Relaxed surfaces of CaCdO2 (R-3m)

Miller indices refer to the conventional cell with roughly a = 3.4 Å, c = 16.5 Å. A slab's termination, or an adsorbate's site, needn't be the most stable one. Unless it was free, the lattice is the bulk crystal's, which may come from another functional.

A (10-14) slab (7 Ca, 7 Cd and 14 O atoms), relaxed in r2SCAN:
28
Lattice="3.3815 0 0 0 6.6493 0 0 0 29.2569" pbc="T T F"
O 0 3.257 7.516
Ca 1.691 4.929 7.498
O 0 6.605 7.528
Cd 1.691 1.617 7.566
O 1.691 4.999 9.832
Ca 0 0.001 9.878
O 1.691 1.652 9.921
Cd 0 3.326 9.878
O 0 0.057 12.251
Ca 1.691 1.718 12.258
O 0 3.38 12.26
Cd 1.691 5.044 12.251
Cd 0 0.115 14.628
O 1.691 1.788 14.62
Ca 0 3.439 14.628
O 1.691 5.09 14.637
O 0 0.172 17.006
Cd 1.691 1.835 17.006
O 0 3.498 16.997
Ca 1.691 5.161 16.999
O 1.691 5.226 19.336
Ca 0 0.229 19.379
O 1.691 1.88 19.425
Cd 0 3.552 19.379
O 0 0.274 21.729
O 0 3.622 21.741
Cd 1.691 5.262 21.691
Ca 1.691 1.95 21.759
